Relaxed structures from a DFT study of these cases:
- tricarbonyl(trimethylenemethane)ruthenium adsorbed on a full inhibitor layer of aniline (bound by aniline → C6H6N* + ½ H2; 2.0 per nm²) on bare Co(0001)
- the reaction Ru(tmm)(CO)3 → Ru(tmm)(CO)2* + CO* (Ru(tmm)(CO)3 = tricarbonyl(trimethylenemethane)ruthenium) at a full inhibitor layer of aniline (bound by aniline → C6H6N* + ½ H2; 2.0 per nm²) on bare Co(0001)
- the reaction Ru(tmm)(CO)3 → C7H5O3Ru* + H* (by C-H scission; Ru(tmm)(CO)3 = tricarbonyl(trimethylenemethane)ruthenium) at a full inhibitor layer of aniline (bound by aniline → C6H6N* + ½ H2; 2.0 per nm²) on bare Co(0001)
- tricarbonyl(trimethylenemethane)ruthenium adsorbed on a full inhibitor layer of aniline (bound by aniline → C6H6N* + ½ H2; 2.0 per nm²), less one molecule per cell, on bare Co(0001)
- the reaction Ru(tmm)(CO)3 → Ru(tmm)(CO)2* + CO* (Ru(tmm)(CO)3 = tricarbonyl(trimethylenemethane)ruthenium) at a full inhibitor layer of aniline (bound by aniline → C6H6N* + ½ H2; 2.0 per nm²), less one molecule per cell, on bare Co(0001)
- the reaction Ru(tmm)(CO)3 → C7H5O3Ru* + H* (by C-H scission; Ru(tmm)(CO)3 = tricarbonyl(trimethylenemethane)ruthenium) at a full inhibitor layer of aniline (bound by aniline → C6H6N* + ½ H2; 2.0 per nm²), less one molecule per cell, on bare Co(0001)

They can include metastable forms and reference structures, such as a clean host or a free molecule. Learned potentials proposed many of the starting structures, and made any amorphous part.

A slab (C19Co112H18N2O3Ru, net moment 199.7 μB), relaxed in r2SCAN+rVV10 with the first 56 atoms held:
155
Lattice="13.0347 0 0 -6.5174 11.2884 0 0 0 25" pbc="T T F"
Co 3.724 0.537 6
Co 10.242 0.537 6
Co -0.466 1.344 6
Co 6.052 1.344 6
Co 1.862 2.15 6
Co 8.38 2.15 6
Co 4.19 2.957 6
Co 10.707 2.957 6
Co 0 3.763 6
Co 6.517 3.763 6
Co 2.328 4.569 6
Co 8.845 4.569 6
Co -1.862 5.375 6
Co 4.655 5.375 6
Co 0.465 6.182 6
Co 6.983 6.182 6
Co -3.724 6.988 6
Co 2.793 6.988 6
Co -1.397 7.794 6
Co 5.121 7.794 6
Co 0.931 8.601 6
Co 7.448 8.601 6
Co -3.259 9.407 6
Co 3.259 9.407 6
Co -0.931 10.213 6
Co 5.586 10.213 6
Co -5.121 11.02 6
Co 1.397 11.02 6
Co 5.121 0.269 8.001
Co 11.638 0.269 8.001
Co 0.931 1.075 8.001
Co 7.448 1.075 8.001
Co 3.259 1.881 8.001
Co 9.776 1.881 8.001
Co -0.931 2.688 8.001
Co 5.586 2.688 8.001
Co 1.397 3.494 8.001
Co 7.914 3.494 8.001
Co 3.724 4.3 8.001
Co 10.242 4.3 8.001
Co -0.465 5.107 8.001
Co 6.052 5.107 8.001
Co 1.862 5.913 8.001
Co 8.38 5.913 8.001
Co -2.328 6.719 8.001
Co 4.19 6.719 8.001
Co 0 7.526 8.001
Co 6.517 7.526 8.001
Co -4.19 8.332 8.001
Co 2.328 8.332 8.001
Co -1.862 9.138 8.001
Co 4.655 9.138 8.001
Co 0.466 9.945 8.001
Co 6.983 9.945 8.001
Co -3.724 10.751 8.001
Co 2.793 10.751 8.001
Co -0.461 1.363 10.043
Co 0.009 3.768 10.045
Co 2.34 4.573 10.045
Co 4.66 5.382 10.046
Co 6.996 6.194 10.043
Co -1.371 7.807 10.042
Co 0.942 8.609 10.047
Co 3.263 9.419 10.036
Co 1.388 11.038 10.047
Co 3.729 0.546 10.077
Co 10.239 0.569 10.052
Co 6.046 1.365 10.108
Co 1.884 2.148 10.074
Co 8.407 2.152 10.096
Co 4.209 2.947 10.098
Co 10.689 2.975 10.125
Co 6.525 3.754 10.068
Co 8.875 4.569 10.063
Co -1.859 5.365 10.06
Co 0.479 6.189 10.052
Co -3.719 7.015 10.067
Co 2.804 6.996 10.058
Co 5.135 7.796 10.056
Co 7.475 8.63 10.113
Co -3.256 9.393 10.061
Co -0.935 10.235 10.074
Co 5.606 10.209 10.06
Co -5.14 11.017 10.062
Co 11.62 0.26 11.921
Co 6.037 5.138 11.942
Co 8.399 5.931 11.949
Co -2.281 6.717 11.932
Co -3.756 10.731 11.928
Co 2.779 10.735 11.94
Co 0.905 1.113 11.992
Co 7.432 1.078 12.026
Co -0.902 2.702 11.977
Co 1.418 3.506 11.959
Co 7.913 3.561 11.973
Co 3.732 4.301 11.971
Co -0.431 5.115 11.967
Co 1.875 5.916 11.972
Co 4.189 6.732 11.98
Co 0.021 7.524 11.982
Co 6.514 7.53 11.99
Co 2.322 8.331 11.973
Co -1.819 9.119 11.991
Co 4.628 9.138 11.954
Co 0.477 9.937 11.958
Co 5.133 0.26 12.097
Co 9.824 1.834 12.143
Co 3.266 1.916 12.091
Co 5.618 2.729 12.128
Co 10.279 4.354 12.143
Co -4.152 8.291 12.134
Co 6.92 9.963 12.143
N 3.849 0.685 13.617
N 6.586 1.903 13.735
C 7.844 2.499 13.931
C -3.157 9.568 13.919
C -3.597 10.938 13.903
C -5.015 11.183 13.934
C 7.914 3.926 14.004
H 1.179 0.928 14.118
C 9.053 1.724 14.141
C 9.2 4.573 14.1
H -2.091 9.393 14.115
C 10.302 2.377 14.232
C 10.392 3.814 14.202
C -4.077 8.494 14.166
C 7.554 8.771 14.158
C 7.084 10.119 14.179
H 7.02 4.461 14.312
H 8.953 0.688 14.446
H 6.402 1.116 14.352
H 4.122 1.271 14.404
H 9.216 5.611 14.414
H 6.87 7.98 14.458
H 11.163 1.818 14.582
H -1.74 4.285 14.571
H 1.815 5.663 14.597
H -3.705 7.584 14.617
H 6.103 10.343 14.579
H 2.817 7.909 14.727
H 2.774 4.189 15.136
C 2.688 5.27 15.111
C 3.878 6.063 15.159
C 3.661 7.474 15.251
H 4.513 8.128 15.402
C 4.914 5.548 15.999
H 5.053 4.475 16.057
H 5.795 6.154 16.176
Ru 3.081 6.292 17.071
C 1.333 7.043 17.254
O 0.281 7.493 17.309
C 2.803 4.767 18.19
C 3.96 7.395 18.365
O 2.648 3.828 18.826
O 4.512 8.067 19.107

A slab (C12Co112H12N2, net moment 199.9 μB), relaxed in r2SCAN+rVV10 with the first 56 atoms held:
138
Lattice="13.0347 0 0 -6.5174 11.2884 0 0 0 22.5" pbc="T T F"
Co 3.724 0.537 6
Co 10.242 0.537 6
Co -0.466 1.344 6
Co 6.052 1.344 6
Co 1.862 2.15 6
Co 8.38 2.15 6
Co 4.19 2.957 6
Co 10.707 2.957 6
Co 0 3.763 6
Co 6.517 3.763 6
Co 2.328 4.569 6
Co 8.845 4.569 6
Co -1.862 5.375 6
Co 4.655 5.375 6
Co 0.465 6.182 6
Co 6.983 6.182 6
Co -3.724 6.988 6
Co 2.793 6.988 6
Co -1.397 7.794 6
Co 5.121 7.794 6
Co 0.931 8.601 6
Co 7.448 8.601 6
Co -3.259 9.407 6
Co 3.259 9.407 6
Co -0.931 10.213 6
Co 5.586 10.213 6
Co -5.121 11.02 6
Co 1.397 11.02 6
Co 5.121 0.269 8.001
Co 11.638 0.269 8.001
Co 0.931 1.075 8.001
Co 7.448 1.075 8.001
Co 3.259 1.881 8.001
Co 9.776 1.881 8.001
Co -0.931 2.688 8.001
Co 5.586 2.688 8.001
Co 1.397 3.494 8.001
Co 7.914 3.494 8.001
Co 3.724 4.3 8.001
Co 10.242 4.3 8.001
Co -0.465 5.107 8.001
Co 6.052 5.107 8.001
Co 1.862 5.913 8.001
Co 8.38 5.913 8.001
Co -2.328 6.719 8.001
Co 4.19 6.719 8.001
Co 0 7.526 8.001
Co 6.517 7.526 8.001
Co -4.19 8.332 8.001
Co 2.328 8.332 8.001
Co -1.862 9.138 8.001
Co 4.655 9.138 8.001
Co 0.466 9.945 8.001
Co 6.983 9.945 8.001
Co -3.724 10.751 8.001
Co 2.793 10.751 8.001
Co -0.462 1.359 10.043
Co 0.006 3.769 10.047
Co 2.335 4.577 10.049
Co 4.659 5.386 10.045
Co 6.992 6.196 10.045
Co -1.376 7.807 10.037
Co 0.943 8.608 10.049
Co 3.265 9.416 10.038
Co 1.387 11.035 10.049
Co 3.74 0.543 10.067
Co 10.24 0.565 10.052
Co 6.046 1.36 10.11
Co 8.402 2.149 10.1
Co 1.871 2.152 10.056
Co 4.216 2.966 10.073
Co 10.686 2.97 10.122
Co 6.526 3.754 10.07
Co 8.872 4.567 10.064
Co -1.862 5.361 10.059
Co 0.476 6.188 10.051
Co -3.72 7.02 10.06
Co 2.801 6.997 10.059
Co 5.135 7.798 10.058
Co 7.471 8.627 10.117
Co -3.265 9.412 10.088
Co -0.935 10.23 10.078
Co 5.613 10.209 10.064
Co -5.126 11.014 10.089
Co 11.626 0.259 11.925
Co 6.033 5.139 11.941
Co 8.396 5.927 11.939
Co -2.284 6.697 11.927
Co 2.779 10.73 11.941
Co 0.899 1.123 11.998
Co 7.429 1.072 12.041
Co 3.252 1.94 11.973
Co -0.906 2.704 11.972
Co 1.412 3.515 11.969
Co 7.906 3.557 11.98
Co 3.728 4.315 11.976
Co -0.432 5.116 11.968
Co 1.876 5.919 11.984
Co 4.185 6.73 11.979
Co 0.021 7.517 11.975
Co 6.504 7.531 12.005
Co 2.327 8.325 11.986
Co -1.821 9.096 11.993
Co 4.627 9.137 11.958
Co 0.481 9.927 11.958
Co -3.733 10.786 12.007
Co 5.129 0.237 12.095
Co 9.82 1.818 12.137
Co 5.595 2.723 12.125
Co 10.272 4.335 12.149
Co -4.149 8.285 12.119
Co 6.927 9.966 12.156
N 3.878 0.426 13.707
N 6.535 1.902 13.711
C 7.805 2.468 13.926
C -3.21 9.372 13.934
C 7.922 3.891 14.017
C -3.61 10.757 13.976
C -5.02 11.07 14.019
H 3.605 1.349 14.066
C 8.99 1.652 14.127
C 9.228 4.493 14.12
C -4.176 8.338 14.147
C 7.463 8.671 14.118
H 1.213 0.815 14.238
C 10.261 2.261 14.226
C 10.396 3.695 14.201
H -2.158 9.162 14.161
C 7.043 10.034 14.204
H 7.045 4.45 14.327
H 8.857 0.616 14.418
H 6.265 1.172 14.364
H 6.747 7.898 14.394
H 9.284 5.521 14.455
H 11.101 1.673 14.576
H -1.718 4.133 14.566
H -3.858 7.4 14.578
H 6.062 10.27 14.597

A slab (C19Co112H18N2O3Ru, net moment 198.9 μB), relaxed in r2SCAN+rVV10 with the first 56 atoms held:
155
Lattice="13.0347 0 0 -6.5174 11.2884 0 0 0 25" pbc="T T F"
Co 3.724 0.537 6
Co 10.242 0.537 6
Co -0.466 1.344 6
Co 6.052 1.344 6
Co 1.862 2.15 6
Co 8.38 2.15 6
Co 4.19 2.957 6
Co 10.707 2.957 6
Co 0 3.763 6
Co 6.517 3.763 6
Co 2.328 4.569 6
Co 8.845 4.569 6
Co -1.862 5.375 6
Co 4.655 5.375 6
Co 0.465 6.182 6
Co 6.983 6.182 6
Co -3.724 6.988 6
Co 2.793 6.988 6
Co -1.397 7.794 6
Co 5.121 7.794 6
Co 0.931 8.601 6
Co 7.448 8.601 6
Co -3.259 9.407 6
Co 3.259 9.407 6
Co -0.931 10.213 6
Co 5.586 10.213 6
Co -5.121 11.02 6
Co 1.397 11.02 6
Co 5.121 0.269 8.001
Co 11.638 0.269 8.001
Co 0.931 1.075 8.001
Co 7.448 1.075 8.001
Co 3.259 1.881 8.001
Co 9.776 1.881 8.001
Co -0.931 2.688 8.001
Co 5.586 2.688 8.001
Co 1.397 3.494 8.001
Co 7.914 3.494 8.001
Co 3.724 4.3 8.001
Co 10.242 4.3 8.001
Co -0.465 5.107 8.001
Co 6.052 5.107 8.001
Co 1.862 5.913 8.001
Co 8.38 5.913 8.001
Co -2.328 6.719 8.001
Co 4.19 6.719 8.001
Co 0 7.526 8.001
Co 6.517 7.526 8.001
Co -4.19 8.332 8.001
Co 2.328 8.332 8.001
Co -1.862 9.138 8.001
Co 4.655 9.138 8.001
Co 0.466 9.945 8.001
Co 6.983 9.945 8.001
Co -3.724 10.751 8.001
Co 2.793 10.751 8.001
Co 10.232 0.566 10.044
Co -0.466 1.359 10.026
Co 0.01 3.769 10.036
Co 6.518 3.759 10.047
Co 4.66 5.391 10.043
Co 7.001 6.208 10.027
Co -1.378 7.804 10.02
Co 5.112 7.795 10.043
Co 0.917 8.641 10.028
Co -3.267 9.403 10.039
Co 3.265 9.42 10.018
Co 5.604 10.203 10.036
Co 3.72 0.555 10.067
Co 6.037 1.376 10.098
Co 1.876 2.167 10.07
Co 8.401 2.151 10.08
Co 4.189 2.969 10.083
Co 10.679 2.981 10.097
Co 2.326 4.593 10.117
Co 8.87 4.579 10.052
Co -1.849 5.372 10.068
Co 0.503 6.211 10.095
Co -3.712 7.023 10.075
Co 2.784 6.977 10.081
Co 7.468 8.634 10.098
Co -0.922 10.247 10.082
Co -5.142 11.027 10.05
Co 1.368 11.027 10.08
Co 11.616 0.249 11.901
Co -0.951 2.672 11.928
Co 7.908 3.565 11.946
Co 6.087 5.149 11.901
Co -2.295 6.707 11.949
Co -1.853 9.15 11.921
Co -3.759 10.737 11.922
Co 0.894 1.102 11.961
Co 7.421 1.119 12.023
Co 1.394 3.486 12.014
Co 3.778 4.334 12.003
Co -0.402 5.079 11.958
Co 8.409 5.941 11.954
Co 4.187 6.717 12.013
Co -0.06 7.527 12.009
Co 6.506 7.543 11.956
Co 2.299 8.358 11.95
Co 4.635 9.148 12.006
Co 2.766 10.771 11.952
Co 5.105 0.283 12.083
Co 9.806 1.845 12.133
Co 3.265 1.93 12.076
Co 5.607 2.733 12.089
Co 10.272 4.339 12.109
Co -4.174 8.316 12.136
Co 6.913 9.967 12.106
Co 0.449 9.977 12.151
Co 1.882 5.923 12.355
C 3.466 8.98 13.368
N 3.781 0.753 13.614
N 6.541 1.971 13.719
C 3.41 5.44 13.838
C 7.796 2.563 13.903
H 1.508 3.533 13.898
H 3.797 4.383 13.886
C 1.106 4.583 13.862
C -0.565 7.333 13.904
C -3.642 10.986 13.896
C -5.062 11.222 13.873
H 1.128 0.971 14.04
C 7.868 3.992 13.963
C -3.205 9.619 13.964
C 0.399 10.033 13.985
C 9.002 1.781 14.131
C 9.153 4.636 14.056
Ru 1.135 8.133 14.103
C 7.032 10.167 14.14
C 10.25 2.436 14.228
C 10.339 3.871 14.182
C -4.13 8.549 14.191
C 7.505 8.824 14.163
H -2.152 9.444 14.186
H 6.405 1.159 14.324
H 6.974 4.527 14.273
H 0.132 4.628 14.348
H 4.135 6.115 14.304
H 4.311 1.104 14.409
C 2.068 5.536 14.396
H 9.186 5.676 14.361
H 8.894 0.759 14.477
O -1.515 6.855 14.465
H 6.813 8.04 14.463
H 6.045 10.399 14.519
H 11.105 1.879 14.595
H -1.817 4.359 14.579
H -3.758 7.633 14.628
O 3.157 8.991 14.555
O 0.143 10.64 14.985
C 1.704 6.531 15.379
H 0.845 6.262 15.992
H 2.541 6.92 15.958

A slab (C19Co112H18N2O3Ru, net moment 198.8 μB), relaxed in r2SCAN+rVV10 with the first 56 atoms held:
155
Lattice="13.0347 0 0 -6.5174 11.2884 0 0 0 25" pbc="T T F"
Co 3.724 0.537 6
Co 10.242 0.537 6
Co -0.466 1.344 6
Co 6.052 1.344 6
Co 1.862 2.15 6
Co 8.38 2.15 6
Co 4.19 2.957 6
Co 10.707 2.957 6
Co 0 3.763 6
Co 6.517 3.763 6
Co 2.328 4.569 6
Co 8.845 4.569 6
Co -1.862 5.375 6
Co 4.655 5.375 6
Co 0.465 6.182 6
Co 6.983 6.182 6
Co -3.724 6.988 6
Co 2.793 6.988 6
Co -1.397 7.794 6
Co 5.121 7.794 6
Co 0.931 8.601 6
Co 7.448 8.601 6
Co -3.259 9.407 6
Co 3.259 9.407 6
Co -0.931 10.213 6
Co 5.586 10.213 6
Co -5.121 11.02 6
Co 1.397 11.02 6
Co 5.121 0.269 8.001
Co 11.638 0.269 8.001
Co 0.931 1.075 8.001
Co 7.448 1.075 8.001
Co 3.259 1.881 8.001
Co 9.776 1.881 8.001
Co -0.931 2.688 8.001
Co 5.586 2.688 8.001
Co 1.397 3.494 8.001
Co 7.914 3.494 8.001
Co 3.724 4.3 8.001
Co 10.242 4.3 8.001
Co -0.465 5.107 8.001
Co 6.052 5.107 8.001
Co 1.862 5.913 8.001
Co 8.38 5.913 8.001
Co -2.328 6.719 8.001
Co 4.19 6.719 8.001
Co 0 7.526 8.001
Co 6.517 7.526 8.001
Co -4.19 8.332 8.001
Co 2.328 8.332 8.001
Co -1.862 9.138 8.001
Co 4.655 9.138 8.001
Co 0.466 9.945 8.001
Co 6.983 9.945 8.001
Co -3.724 10.751 8.001
Co 2.793 10.751 8.001
Co 10.243 0.539 10.044
Co -0.456 1.354 10.035
Co 10.698 2.982 10.043
Co 0.028 3.787 10.033
Co 6.513 3.76 10.034
Co 0.472 6.2 10.041
Co 7.007 6.198 10.043
Co -1.394 7.795 10.026
Co 5.106 7.796 10.046
Co -3.258 9.423 10.002
Co -0.917 10.231 10.046
Co 3.745 0.539 10.08
Co 6.052 1.337 10.133
Co 1.867 2.134 10.074
Co 8.376 2.13 10.052
Co 4.197 2.973 10.082
Co 2.367 4.557 10.061
Co 8.867 4.609 10.074
Co -1.849 5.368 10.051
Co 4.647 5.382 10.072
Co -3.728 7.001 10.061
Co 2.801 7.023 10.058
Co 0.945 8.617 10.089
Co 7.439 8.635 10.05
Co 3.239 9.416 10.069
Co 5.593 10.206 10.062
Co -5.149 11.044 10.106
Co 1.39 11.025 10.078
Co 11.679 0.285 11.93
Co -0.896 2.712 11.892
Co 7.971 3.52 11.899
Co 6.084 5.135 11.923
Co -2.323 6.692 11.949
Co 6.499 7.549 11.928
Co -4.213 8.35 11.93
Co -1.903 9.126 11.892
Co -3.746 10.695 11.943
Co 3.325 1.877 12.006
Co 9.821 1.884 11.954
Co 1.419 3.503 12.04
Co -0.416 5.105 12.024
Co 1.888 5.89 11.95
Co 4.257 6.727 12.048
Co -0.035 7.535 11.981
Co 4.616 9.159 11.978
Co 2.796 10.779 11.993
Co 5.094 0.25 12.143
Co 0.9 1.136 12.132
Co 7.443 1.086 12.13
Co 5.666 2.717 12.071
Co 10.323 4.298 12.101
Co 8.383 5.968 12.108
Co 2.326 8.308 12.15
Co 0.404 9.942 12.072
Co 6.942 9.912 12.114
Co 3.783 4.27 12.156
H 0.048 11.184 13.04
C 0.844 4.987 13.353
C 0.768 8.695 13.527
N 6.908 2.303 13.644
N 4.051 0.973 13.714
C 3.043 9.594 13.773
C 2.801 0.395 13.924
C 9.255 3.058 13.903
C 7.845 3.336 13.898
H 2.687 10.653 13.881
C 3.887 4.221 14.045
C 7.446 4.712 13.96
C 4.726 6.922 13.99
H 0.005 8.035 13.998
C -3.824 10.26 13.992
C 1.621 1.218 14.13
H 9.552 2.011 14.062
Ru 3.052 6.054 14.113
C -5.127 9.655 14.106
C 0.351 0.605 14.203
C 10.223 4.085 14.154
H 6.399 4.916 14.177
C 9.792 5.439 14.165
C 8.4 5.755 14.175
C 2.001 8.662 14.232
C 6.745 10.457 14.18
H 4.235 1.778 14.313
H 3.982 9.482 14.317
H -2.942 9.709 14.306
H 7.834 8.63 14.447
H 6.467 1.899 14.468
H 1.763 2.233 14.488
H -1.821 3.83 14.51
H -2.529 6.206 14.456
H -0.491 1.184 14.566
O 1.124 5.02 14.554
H 8.059 6.688 14.601
O 5.666 7.372 14.576
H 5.845 10.009 14.576
O 4.209 3.568 14.992
C 2.295 7.681 15.273
H 1.405 7.277 15.757
H 3.05 8.003 15.991
